Relaxed surfaces of VIn3O6 (Ia-3)

Miller indices refer to the conventional cell with roughly a = 10.0 Å. A slab's termination, or an adsorbate's site, needn't be the most stable one. Unless it was free, the lattice is the bulk crystal's, which may come from another functional.

A (111) slab (48 In, 96 O and 16 V atoms), relaxed in r2SCAN+U:
160
Lattice="14.1199 0 0 7.06 12.2282 0 0 0 25.2237" pbc="T T F"
O 16.059 5.13 7.297
O 5.167 5.216 7.305
O 17.606 7.925 7.295
O 3.763 2.082 7.595
O 14.053 7.926 7.59
O 6.895 8.309 7.579
O 10.804 8.127 7.728
O 8.708 11.03 7.72
O 12.284 11.405 7.711
O 19.719 11.059 7.822
O 6.796 1.871 7.851
O 12.355 5.407 7.852
In 3.337 0.084 8.042
In 8.838 8.936 8.041
In 12.542 9.302 8.045
V 3.531 6.106 8.137
In 2.086 3.242 8.202
In 6.732 6.286 8.205
In 15.898 8.788 8.192
In 5.296 3.346 8.336
In 14.38 5.961 8.328
In 19.16 9.014 8.322
V 6.942 0.028 8.429
V 10.686 6.21 8.427
V 7.11 12.084 8.421
In 8.509 2.848 8.593
In 12.34 3.432 8.596
In 17.999 12.029 8.574
O 9.054 0.722 8.674
O 12.495 1.341 8.678
O 10.235 4.037 8.664
O 8.789 6.75 8.741
O 1.475 1.227 8.754
O 14.46 10.335 8.762
O 17.355 10.046 9.114
O 14.389 3.846 9.199
O 7.119 4.409 9.193
O 3.573 4.324 9.307
O 5.058 7.043 9.323
O 16.079 6.959 9.311
O 8.961 9.289 10.144
O 10.637 11.963 10.15
O 12.121 9.29 10.152
O 6.843 0.241 10.34
O 10.91 6.207 10.346
O 6.981 11.903 10.343
O 19.486 9.532 10.643
O 5.562 2.813 10.662
O 8.673 2.77 10.73
O 12.19 3.33 10.734
O 13.775 5.996 10.666
O 17.987 12.165 10.729
In 1.779 0.752 10.932
In 9.032 7.275 10.94
In 13.892 10.318 10.947
In 8.897 0.698 10.988
In 12.596 1.214 10.984
In 10.289 4.183 10.985
V 10.588 10.189 11.137
V 7.02 4.052 11.176
V 14.121 4.111 11.179
V 17.678 10.151 11.185
In 5.043 0.898 11.371
In 3.808 3.949 11.354
In 15.626 6.95 11.355
In 5.239 7.433 11.366
In 12.38 7.422 11.361
In 7.284 10.019 11.369
O 14.437 2.119 11.684
O 16.019 4.826 11.696
O 5.456 5.336 11.675
O 8.59 5.329 11.674
O 17.305 8.247 11.674
O 15.811 10.884 11.708
O 3.207 1.902 11.953
O 7.313 7.923 12.02
O 14.16 8.494 11.96
O 10.557 8.382 12.132
O 9.027 11.099 12.132
O 12.215 11.104 12.157
O 12.161 1.099 13.08
O 8.999 1.151 13.084
O 10.606 3.867 13.089
O 7.005 3.733 13.195
O 13.847 4.292 13.206
O 17.959 10.317 13.277
O 5.365 1.361 13.534
O 12.597 6.904 13.516
O 5.144 7.417 13.542
O 6.742 10.109 13.533
O 3.845 3.975 13.572
O 15.644 6.906 13.563
In 13.885 2.193 13.845
In 8.796 4.819 13.843
In 15.917 4.785 13.864
In 5.527 5.284 13.854
In 17.353 8.286 13.878
In 16.138 11.333 13.863
V 3.49 2.072 14.043
V 7.05 8.114 14.037
V 14.165 8.169 14.047
V 10.586 2.042 14.084
In 10.9 8.057 14.229
In 8.583 11.008 14.232
In 12.297 11.532 14.239
In 7.284 1.928 14.275
In 12.136 4.959 14.27
In 19.399 11.47 14.289
O 3.192 0.052 14.487
O 7.392 6.217 14.539
O 8.992 8.896 14.482
O 12.562 9.439 14.492
O 1.671 2.689 14.591
O 15.585 9.429 14.604
O 14.202 0.317 14.884
O 10.27 6.044 14.864
O 14.352 12.009 14.88
O 10.558 0.257 15.079
O 12.176 2.916 15.062
O 9.021 2.987 15.067
O 16.111 5.182 15.899
O 5.099 5.267 15.904
O 17.601 7.905 15.913
O 6.793 8.376 16.014
O 3.815 2.175 16.112
O 14.081 7.833 16.117
O 12.393 5.463 16.447
O 6.711 1.9 16.463
O 10.951 8.202 16.542
O 8.683 10.882 16.545
O 19.707 10.995 16.479
O 12.125 11.5 16.524
In 3.177 0.193 16.642
In 8.84 8.793 16.617
In 12.686 9.384 16.646
V 14.071 0.137 16.803
V 10.497 6.022 16.779
V 14.251 12.213 16.799
In 2.012 3.208 16.902
In 6.796 6.265 16.888
In 15.877 8.883 16.909
In 5.272 3.44 17.031
In 14.451 5.941 17.032
In 19.093 8.982 17.019
V 17.647 6.119 17.083
In 8.629 2.945 17.174
In 12.335 3.289 17.17
In 17.844 12.14 17.184
O 1.459 1.163 17.406
O 8.828 6.817 17.355
O 14.378 10.39 17.408
O 8.901 0.84 17.501
O 12.471 1.199 17.501
O 10.377 4.111 17.489
O 14.274 3.917 17.648
O 7.115 4.307 17.643
O 17.415 10.144 17.633
O 3.568 4.298 17.927
O 16.052 6.988 17.923
O 5.13 7.102 17.925

A (111) slab (48 In, 96 O and 16 V atoms), relaxed in r2SCAN+U:
160
Lattice="14.1199 0 0 7.06 12.2282 0 0 0 25.2237" pbc="T T F"
O 16.066 5.13 6.05
O 17.615 7.924 6.045
O 5.18 5.22 6.051
O 14.069 7.926 6.327
O 6.908 8.317 6.339
O 3.769 2.082 6.35
O 10.806 8.127 6.481
O 8.706 11.034 6.468
O 12.281 11.397 6.477
O 6.8 1.868 6.601
O 12.361 5.419 6.617
O 19.716 11.066 6.563
In 3.334 0.086 6.791
In 8.849 8.946 6.801
In 12.555 9.291 6.799
V 3.538 6.107 6.888
In 15.91 8.789 6.942
In 2.091 3.244 6.958
In 6.739 6.291 6.961
In 5.304 3.349 7.081
In 14.39 5.967 7.083
In 19.168 9.02 7.072
V 6.936 0.023 7.185
V 10.689 6.212 7.19
V 7.102 12.096 7.166
In 8.512 2.848 7.345
In 12.343 3.44 7.348
In 17.998 12.034 7.324
O 9.049 0.721 7.434
O 12.491 1.349 7.422
O 10.236 4.042 7.411
O 1.47 1.234 7.494
O 8.79 6.773 7.522
O 14.473 10.338 7.51
O 7.128 4.413 7.944
O 17.365 10.049 7.861
O 14.392 3.857 7.953
O 3.585 4.329 8.053
O 5.063 7.045 8.071
O 16.083 6.961 8.068
O 12.174 9.236 8.902
O 9.009 9.326 8.914
O 10.609 11.966 8.898
O 6.826 0.224 9.104
O 10.912 6.197 9.103
O 6.967 11.911 9.081
O 5.568 2.812 9.41
O 13.789 6.009 9.438
O 19.501 9.538 9.387
O 8.671 2.768 9.482
O 12.19 3.335 9.485
O 17.985 12.171 9.479
In 8.89 0.692 9.737
In 1.77 0.757 9.687
In 12.591 1.22 9.736
In 10.288 4.18 9.741
In 9.045 7.277 9.7
In 13.894 10.299 9.7
V 7.022 4.051 9.929
V 14.126 4.113 9.936
V 10.59 10.19 9.891
V 17.688 10.153 9.931
In 5.032 0.896 10.114
In 3.817 3.948 10.102
In 15.651 6.942 10.12
In 5.251 7.438 10.111
In 12.388 7.414 10.126
In 7.287 10.038 10.128
O 14.431 2.122 10.437
O 16.024 4.806 10.436
O 5.464 5.339 10.425
O 8.593 5.33 10.434
O 17.325 8.255 10.404
O 15.809 10.875 10.447
O 3.211 1.906 10.701
O 7.33 7.938 10.76
O 14.18 8.496 10.783
O 10.58 8.373 10.883
O 8.995 11.141 10.898
O 12.17 11.07 10.889
O 8.989 1.137 11.831
O 12.154 1.109 11.835
O 10.61 3.863 11.843
O 7.005 3.73 11.951
O 13.854 4.297 11.962
O 17.965 10.324 12.021
O 5.366 1.345 12.27
O 3.857 3.971 12.322
O 12.585 6.901 12.297
O 15.719 6.889 12.302
O 5.157 7.421 12.288
O 6.736 10.103 12.295
In 13.885 2.2 12.6
In 8.795 4.815 12.599
In 15.93 4.79 12.613
In 5.531 5.286 12.606
In 17.365 8.279 12.623
In 16.139 11.328 12.61
V 10.585 2.04 12.835
V 3.488 2.074 12.793
V 7.051 8.117 12.79
V 14.157 8.175 12.799
In 7.283 1.918 13.018
In 12.136 4.955 13.029
In 10.889 8.051 12.986
In 8.577 11.013 12.989
In 12.279 11.532 12.987
In 19.396 11.472 13.044
O 3.189 0.058 13.248
O 8.987 8.899 13.239
O 12.507 9.461 13.245
O 1.677 2.688 13.337
O 7.393 6.219 13.289
O 15.613 9.414 13.319
O 14.193 0.322 13.639
O 10.264 6.034 13.626
O 14.338 11.994 13.625
O 10.551 0.255 13.831
O 12.181 2.922 13.82
O 9.025 2.973 13.815
O 16.111 5.182 14.656
O 5.093 5.271 14.657
O 17.597 7.901 14.672
O 14.051 7.817 14.785
O 6.786 8.371 14.772
O 3.812 2.179 14.864
O 6.709 1.895 15.202
O 12.384 5.466 15.219
O 19.703 10.993 15.233
O 10.939 8.192 15.314
O 8.677 10.884 15.3
O 12.122 11.507 15.298
In 3.175 0.196 15.402
In 8.832 8.792 15.376
In 12.665 9.382 15.382
V 10.487 6.021 15.54
V 14.236 12.205 15.539
V 14.068 0.138 15.558
In 6.789 6.264 15.643
In 15.875 8.881 15.641
In 2.008 3.21 15.655
In 5.268 3.441 15.777
In 14.437 5.939 15.768
V 17.637 6.121 15.837
In 19.087 8.983 15.772
In 8.624 2.935 15.923
In 12.328 3.286 15.928
In 17.838 12.139 15.937
O 8.816 6.815 16.114
O 14.379 10.363 16.12
O 1.458 1.165 16.162
O 10.367 4.103 16.242
O 8.892 0.832 16.253
O 12.467 1.195 16.255
O 14.269 3.913 16.392
O 7.11 4.301 16.391
O 17.408 10.143 16.383
O 3.563 4.304 16.678
O 16.002 7.009 16.672
O 5.114 7.097 16.678

A (111) slab with H added as an adsorbate (1 H, 48 In, 96 O and 16 V atoms, net moment 1 μB), relaxed in r2SCAN+U with the first 46 atoms held:
161
Lattice="14.1199 0 0 7.06 12.2282 0 0 0 25.2237" pbc="T T F"
O 16.066 5.13 6.05
O 17.615 7.924 6.045
O 5.18 5.22 6.051
O 14.069 7.926 6.327
O 6.908 8.317 6.339
O 3.769 2.082 6.35
O 10.806 8.127 6.481
O 8.706 11.034 6.468
O 12.281 11.397 6.477
O 6.8 1.868 6.601
O 12.361 5.419 6.617
O 19.716 11.066 6.563
In 3.334 0.086 6.791
In 8.849 8.946 6.801
In 12.555 9.291 6.799
V 3.538 6.107 6.888
In 15.91 8.789 6.942
In 2.091 3.244 6.958
In 6.739 6.291 6.961
In 5.304 3.349 7.081
In 14.39 5.967 7.083
In 19.168 9.02 7.072
V 6.936 0.023 7.185
V 10.689 6.212 7.19
V 7.102 12.096 7.166
In 8.512 2.848 7.345
In 12.343 3.44 7.348
In 17.998 12.034 7.324
O 9.049 0.721 7.434
O 12.491 1.349 7.422
O 10.236 4.042 7.411
O 1.47 1.234 7.494
O 8.79 6.773 7.522
O 14.473 10.338 7.51
O 7.128 4.413 7.944
O 17.365 10.049 7.861
O 14.392 3.857 7.953
O 3.585 4.329 8.053
O 5.063 7.045 8.071
O 16.083 6.961 8.068
O 12.174 9.236 8.902
O 9.009 9.326 8.914
O 10.609 11.966 8.898
O 6.826 0.224 9.104
O 10.912 6.197 9.103
O 6.967 11.911 9.081
O 5.559 2.808 9.419
O 13.785 6.008 9.438
O 19.504 9.539 9.385
O 8.674 2.768 9.481
O 12.188 3.335 9.484
O 17.988 12.17 9.478
In 8.889 0.69 9.733
In 1.771 0.753 9.693
In 12.588 1.223 9.74
In 10.29 4.175 9.743
In 9.046 7.274 9.698
In 13.897 10.295 9.695
V 7.026 4.051 9.928
V 14.125 4.109 9.937
V 10.589 10.186 9.892
V 17.692 10.154 9.929
In 5.033 0.89 10.114
In 3.818 3.964 10.109
In 15.654 6.937 10.12
In 5.258 7.442 10.109
In 12.389 7.413 10.125
In 7.291 10.037 10.13
O 14.43 2.113 10.44
O 16.012 4.804 10.417
O 5.485 5.346 10.409
O 8.601 5.322 10.441
O 17.327 8.257 10.408
O 15.813 10.863 10.434
O 3.209 1.902 10.747
O 7.336 7.93 10.755
O 14.181 8.492 10.785
O 10.58 8.368 10.881
O 9.004 11.138 10.895
O 12.176 11.065 10.879
O 8.957 1.121 11.817
O 12.114 1.158 11.836
O 10.622 3.854 11.855
O 7.008 3.731 11.957
O 13.852 4.279 11.965
O 17.97 10.343 12.026
O 5.382 1.324 12.268
O 3.844 4.038 12.3
O 12.586 6.897 12.297
O 15.724 6.883 12.306
O 5.165 7.431 12.286
O 6.741 10.082 12.282
In 13.896 2.174 12.623
In 8.792 4.814 12.601
In 15.939 4.785 12.61
In 5.528 5.296 12.597
In 17.371 8.283 12.622
In 16.128 11.325 12.591
V 10.579 2.035 12.833
V 3.503 2.058 12.79
V 7.058 8.128 12.786
V 14.165 8.168 12.794
In 7.285 1.907 13.01
In 12.142 4.948 13.012
In 10.888 8.055 12.98
In 8.567 11.033 12.995
In 12.285 11.515 12.978
In 19.406 11.479 13.056
O 8.99 8.907 13.244
O 12.52 9.447 13.246
O 3.213 0.003 13.266
O 1.692 2.701 13.311
O 7.394 6.22 13.298
O 15.62 9.409 13.313
O 14.157 0.292 13.606
O 10.262 6.032 13.623
O 14.34 11.978 13.635
O 10.504 0.289 13.84
O 9.032 2.957 13.812
O 12.206 2.914 13.871
O 3.897 2.183 14.737
O 16.109 5.157 14.674
O 5.095 5.285 14.654
O 17.596 7.892 14.674
O 14.072 7.807 14.793
O 6.791 8.389 14.778
O 6.732 1.884 15.212
O 12.39 5.513 15.215
O 19.579 11.008 15.207
O 10.947 8.188 15.31
O 8.736 10.878 15.335
O 12.175 11.499 15.311
In 3.247 0.205 15.414
In 8.841 8.802 15.379
In 12.68 9.371 15.381
V 10.48 6.059 15.532
V 14.222 12.187 15.54
In 2.025 3.189 15.645
In 6.796 6.273 15.628
V 0.084 0.02 15.665
In 5.294 3.442 15.743
In 15.875 8.843 15.654
In 14.456 5.929 15.777
V 3.532 6.104 15.839
In 19.085 8.974 15.776
In 8.631 2.923 15.916
In 12.307 3.416 15.905
In 17.73 12.019 15.896
O 8.82 6.831 16.121
O 14.402 10.348 16.116
O 1.636 1.207 16.247
O 8.891 0.819 16.289
O 10.35 4.13 16.257
O 14.255 3.899 16.418
O 7.13 4.307 16.363
O 12.337 1.257 16.514
O 17.384 10.066 16.487
O 3.587 4.263 16.659
O 16.021 6.976 16.691
O 5.121 7.086 16.681
H 12.471 1.263 17.471

A (111) slab with H added as an adsorbate (1 H, 48 In, 96 O and 16 V atoms, net moment 1 μB), relaxed in r2SCAN+U with the first 46 atoms held:
161
Lattice="14.1199 0 0 7.06 12.2282 0 0 0 25.2237" pbc="T T F"
O 16.066 5.13 6.05
O 17.615 7.924 6.045
O 5.18 5.22 6.051
O 14.069 7.926 6.327
O 6.908 8.317 6.339
O 3.769 2.082 6.35
O 10.806 8.127 6.481
O 8.706 11.034 6.468
O 12.281 11.397 6.477
O 6.8 1.868 6.601
O 12.361 5.419 6.617
O 19.716 11.066 6.563
In 3.334 0.086 6.791
In 8.849 8.946 6.801
In 12.555 9.291 6.799
V 3.538 6.107 6.888
In 15.91 8.789 6.942
In 2.091 3.244 6.958
In 6.739 6.291 6.961
In 5.304 3.349 7.081
In 14.39 5.967 7.083
In 19.168 9.02 7.072
V 6.936 0.023 7.185
V 10.689 6.212 7.19
V 7.102 12.096 7.166
In 8.512 2.848 7.345
In 12.343 3.44 7.348
In 17.998 12.034 7.324
O 9.049 0.721 7.434
O 12.491 1.349 7.422
O 10.236 4.042 7.411
O 1.47 1.234 7.494
O 8.79 6.773 7.522
O 14.473 10.338 7.51
O 7.128 4.413 7.944
O 17.365 10.049 7.861
O 14.392 3.857 7.953
O 3.585 4.329 8.053
O 5.063 7.045 8.071
O 16.083 6.961 8.068
O 12.174 9.236 8.902
O 9.009 9.326 8.914
O 10.609 11.966 8.898
O 6.826 0.224 9.104
O 10.912 6.197 9.103
O 6.967 11.911 9.081
O 5.566 2.808 9.403
O 13.788 6.011 9.441
O 19.497 9.538 9.393
O 8.673 2.765 9.479
O 12.193 3.331 9.483
O 17.986 12.167 9.479
In 8.892 0.691 9.741
In 1.768 0.757 9.686
In 12.589 1.218 9.74
In 10.289 4.179 9.737
In 9.041 7.275 9.695
In 13.893 10.305 9.7
V 7.024 4.045 9.928
V 14.126 4.109 9.937
V 10.59 10.192 9.893
V 17.682 10.156 9.933
In 5.028 0.895 10.115
In 3.818 3.944 10.103
In 15.65 6.937 10.119
In 5.256 7.433 10.107
In 12.386 7.417 10.118
In 7.284 10.04 10.133
O 14.428 2.121 10.442
O 16.026 4.807 10.438
O 5.464 5.332 10.425
O 8.589 5.329 10.425
O 17.321 8.251 10.397
O 15.805 10.874 10.458
O 3.203 1.908 10.702
O 7.332 7.941 10.759
O 14.181 8.502 10.792
O 10.579 8.369 10.878
O 8.99 11.144 10.903
O 12.168 11.062 10.89
O 9.026 1.147 11.826
O 12.156 1.099 11.841
O 10.627 3.889 11.827
O 7.017 3.72 11.943
O 13.859 4.293 11.966
O 17.945 10.319 12.029
O 5.347 1.352 12.252
O 3.857 3.967 12.329
O 12.589 6.907 12.298
O 15.709 6.892 12.307
O 5.16 7.412 12.275
O 6.727 10.103 12.303
In 13.887 2.193 12.605
In 8.804 4.811 12.592
In 15.932 4.782 12.612
In 5.54 5.275 12.605
In 17.371 8.275 12.598
In 16.119 11.337 12.636
V 10.591 2.049 12.835
V 3.5 2.06 12.797
V 7.047 8.109 12.786
V 14.137 8.17 12.786
In 7.296 1.904 13.014
In 12.137 4.955 13.024
In 10.868 8.041 12.972
In 8.574 11.014 12.993
In 12.314 11.536 12.99
In 19.382 11.466 13.055
O 8.976 8.897 13.238
O 3.21 0.029 13.268
O 1.679 2.677 13.347
O 7.397 6.217 13.278
O 12.494 9.45 13.253
O 15.613 9.402 13.369
O 10.266 6.037 13.625
O 14.326 12.001 13.599
O 14.184 0.315 13.654
O 10.545 0.24 13.846
O 12.181 2.924 13.819
O 9.076 2.991 13.807
O 17.643 7.854 14.638
O 16.102 5.175 14.653
O 5.106 5.269 14.66
O 14.031 7.846 14.812
O 6.771 8.359 14.772
O 3.816 2.148 14.882
O 6.734 2.015 15.101
O 12.393 5.473 15.207
O 10.905 8.162 15.316
O 8.667 10.872 15.31
O 19.692 10.989 15.27
In 3.177 0.167 15.417
In 8.809 8.782 15.373
In 12.603 9.348 15.377
O 12.128 11.441 15.365
V 10.483 6.019 15.541
In 15.916 8.794 15.533
V 14.057 0.132 15.57
In 2.004 3.187 15.645
V 7.142 0.076 15.655
In 6.782 6.262 15.667
In 5.283 3.439 15.769
In 14.43 5.922 15.77
V 3.529 6.094 15.832
In 19.081 8.983 15.775
In 8.623 2.978 15.919
In 12.323 3.285 15.928
In 17.807 12.161 15.942
O 8.808 6.811 16.123
O 1.458 1.147 16.174
O 12.467 1.195 16.256
O 10.378 4.135 16.251
O 17.35 10.134 16.327
O 8.925 0.916 16.361
O 14.269 3.9 16.396
O 14.371 10.221 16.384
O 7.103 4.325 16.456
O 3.562 4.295 16.662
O 15.998 6.994 16.664
O 5.102 7.104 16.694
H 14.503 10.172 17.337

A (111) slab (48 In, 96 O and 16 V atoms), relaxed in r2SCAN+U with the first 46 atoms held:
160
Lattice="14.1199 0 0 7.06 12.2282 0 0 0 25.2237" pbc="T T F"
O 16.066 5.13 6.05
O 17.615 7.924 6.045
O 5.18 5.22 6.051
O 14.069 7.926 6.327
O 6.908 8.317 6.339
O 3.769 2.082 6.35
O 10.806 8.127 6.481
O 8.706 11.034 6.468
O 12.281 11.397 6.477
O 6.8 1.868 6.601
O 12.361 5.419 6.617
O 19.716 11.066 6.563
In 3.334 0.086 6.791
In 8.849 8.946 6.801
In 12.555 9.291 6.799
V 3.538 6.107 6.888
In 15.91 8.789 6.942
In 2.091 3.244 6.958
In 6.739 6.291 6.961
In 5.304 3.349 7.081
In 14.39 5.967 7.083
In 19.168 9.02 7.072
V 6.936 0.023 7.185
V 10.689 6.212 7.19
V 7.102 12.096 7.166
In 8.512 2.848 7.345
In 12.343 3.44 7.348
In 17.998 12.034 7.324
O 9.049 0.721 7.434
O 12.491 1.349 7.422
O 10.236 4.042 7.411
O 1.47 1.234 7.494
O 8.79 6.773 7.522
O 14.473 10.338 7.51
O 7.128 4.413 7.944
O 17.365 10.049 7.861
O 14.392 3.857 7.953
O 3.585 4.329 8.053
O 5.063 7.045 8.071
O 16.083 6.961 8.068
O 12.174 9.236 8.902
O 9.009 9.326 8.914
O 10.609 11.966 8.898
O 6.826 0.224 9.104
O 10.912 6.197 9.103
O 6.967 11.911 9.081
O 5.55 2.812 9.417
O 13.788 5.999 9.42
O 19.496 9.537 9.392
O 8.667 2.767 9.483
O 12.19 3.332 9.485
O 17.988 12.169 9.479
In 8.893 0.694 9.74
In 1.774 0.751 9.689
In 12.596 1.221 9.737
In 10.287 4.18 9.739
In 9.048 7.278 9.701
In 13.902 10.296 9.694
V 7.019 4.052 9.93
V 14.124 4.115 9.935
V 10.595 10.183 9.89
V 17.685 10.155 9.935
In 5.042 0.885 10.122
In 3.812 3.953 10.108
In 15.639 6.949 10.113
In 5.248 7.438 10.114
In 12.397 7.415 10.12
In 7.286 10.036 10.125
O 14.444 2.123 10.433
O 16.031 4.82 10.448
O 5.455 5.338 10.426
O 8.588 5.329 10.427
O 17.318 8.251 10.424
O 15.815 10.883 10.458
O 14.185 8.492 10.735
O 3.217 1.881 10.757
O 7.329 7.937 10.757
O 10.584 8.37 10.888
O 8.998 11.135 10.89
O 12.173 11.054 10.885
O 9.017 1.149 11.834
O 12.171 1.106 11.833
O 10.607 3.872 11.84
O 7.006 3.739 11.948
O 13.837 4.307 11.942
O 17.97 10.321 12.026
O 5.429 1.317 12.249
O 3.836 3.982 12.346
O 12.609 6.911 12.283
O 15.663 6.908 12.317
O 5.156 7.422 12.29
O 6.742 10.105 12.291
In 13.888 2.206 12.601
In 8.8 4.823 12.596
In 15.914 4.795 12.629
In 5.531 5.288 12.605
In 17.363 8.288 12.632
In 16.153 11.333 12.618
V 10.595 2.047 12.835
V 3.514 2.075 12.789
V 7.058 8.12 12.787
V 14.176 8.171 12.807
In 7.302 1.925 13.018
In 12.138 4.966 13.024
In 10.911 8.061 12.986
In 8.588 11.016 12.979
In 12.315 11.529 12.979
In 19.409 11.475 13.042
O 3.214 0.055 13.21
O 9 8.903 13.23
O 12.574 9.448 13.248
O 7.399 6.224 13.285
O 1.631 2.751 13.368
O 15.603 9.429 13.358
O 14.211 0.321 13.634
O 10.275 6.048 13.618
O 14.373 12.001 13.642
O 10.572 0.259 13.833
O 12.174 2.926 13.815
O 9.026 2.989 13.817
O 16.122 5.227 14.666
O 5.106 5.276 14.654
O 17.605 7.913 14.671
O 3.827 2.192 14.779
O 6.798 8.379 14.767
O 14.086 7.845 14.875
O 6.712 1.904 15.212
O 12.398 5.475 15.206
O 19.723 11.001 15.236
O 10.957 8.213 15.294
O 8.693 10.891 15.288
O 12.127 11.515 15.275
In 3.187 0.199 15.371
In 8.847 8.799 15.366
In 12.692 9.394 15.401
V 14.087 0.142 15.55
V 10.505 6.028 15.533
In 2.004 3.225 15.614
In 6.803 6.271 15.637
V 14.258 12.22 15.552
In 15.883 8.893 15.668
In 5.282 3.446 15.765
In 14.456 5.959 15.803
V 17.646 6.13 15.843
In 19.1 8.99 15.771
In 8.637 2.95 15.925
In 12.343 3.3 15.924
In 17.858 12.151 15.938
O 1.488 1.175 16.135
O 8.835 6.826 16.106
O 12.489 1.207 16.249
O 10.383 4.116 16.24
O 14.382 10.401 16.165
O 8.913 0.848 16.252
O 14.28 3.929 16.399
O 7.123 4.314 16.387
O 17.426 10.155 16.386
O 3.572 4.274 16.657
O 16.053 7.01 16.703
O 5.131 7.103 16.673
